Computed properties of Pd3NiSb8 (R-3)

The starting structure is a guess, made by putting other elements into another crystal's structure, and relaxing or resizing it with learned potentials.

The geometry is from r2SCAN (our DFT code, 500 eV cutoff) under symmetry constraints. Single-point runs followed with the hybrid HSE06 (our DFT code). Values from PBEsol (our DFT code) follow a separate relaxation.

Computing times, on virtual CPUs of a shared AMD EPYC server
Method | k-points | One run
r2SCAN (our DFT code) | 5×5×5 | 88 s on 1 CPU
r2SCAN (VASP) | 5×5×5 | not given
PBEsol (our DFT code) | 5×5×5 | 53 s on 1 CPU
r2SCAN (our DFT code, second run) | 5×5×5 | 51 s on 1 CPU
OFR2 (VASP) | 5×5×5 | not given
HSE06 (our DFT code) | 5×5×5 | 72 s on 8 CPUs
PBEsol+DMFT (w2dynamics) | 6×6×6 | not given
One run is the wall time to compute the 12-atom cell from scratch, at fixed geometry with those k-points, plus any analysis of its bands, orbitals and charges, which differs between methods. DMFT's k-points and times are for primitive cells, which can have fewer atoms, and one run covers its bands and all the iterations of its loop.

The properties listed below are for a state with no moment on Ni. HSE06 tends to make a metal's bands too wide and its moments too large, so a GGA is often nearer to measurement. The density of states is a broadened average over interpolated bands, and can be 20% or more from the value at the Fermi level itself.

The crystal is trigonal (R-3). Its primitive cell in POSCAR format:
Pd3NiSb8
1.0
4.5644 2.6353 3.7384
-4.5644 2.6353 3.7384
0 -5.2706 3.7384
Ni Pd Sb
1 3 8
Direct
0 0 0
0.5 0.5 0
0 0.5 0.5
0.5 0 0.5
0.3741 0.3741 0.3741
0.6259 0.6259 0.6259
0.1235 0.3629 0.8772
0.8765 0.6371 0.1228
0.8772 0.1235 0.3629
0.1228 0.8765 0.6371
0.3629 0.8772 0.1235
0.6371 0.1228 0.8765

Formation energy (eV/atom): r2SCAN gives −0.292, PBEsol gives −0.327
Volume per atom (Å³): r2SCAN gives 22.48, PBEsol gives 21.87
Bulk modulus (GPa): PBEsol gives 103
Density of states within 0.4 eV of E_F (states/eV per atom): r2SCAN gives 0.35, HSE06 gives 0.29, PBEsol gives 0.38

It has no band gap in r2SCAN. It has none in HSE06 either. Dynamical mean-field theory (PBEsol+DMFT in w2dynamics; U = 8.5 eV and J = 0.93 eV on Ni d; U = 5.1 eV and J = 0.7 eV on Pd d; a static U of 2 eV on Sb p) describes the paramagnet at 600 K. Such results depend on U and J, and some true Mott insulators stay metals. The paramagnet is a Fermi liquid. It has a mass enhancement of 1.0 and no large unscreened d moment.

At 0 K, PBEsol finds no imaginary vibration at the zone centre.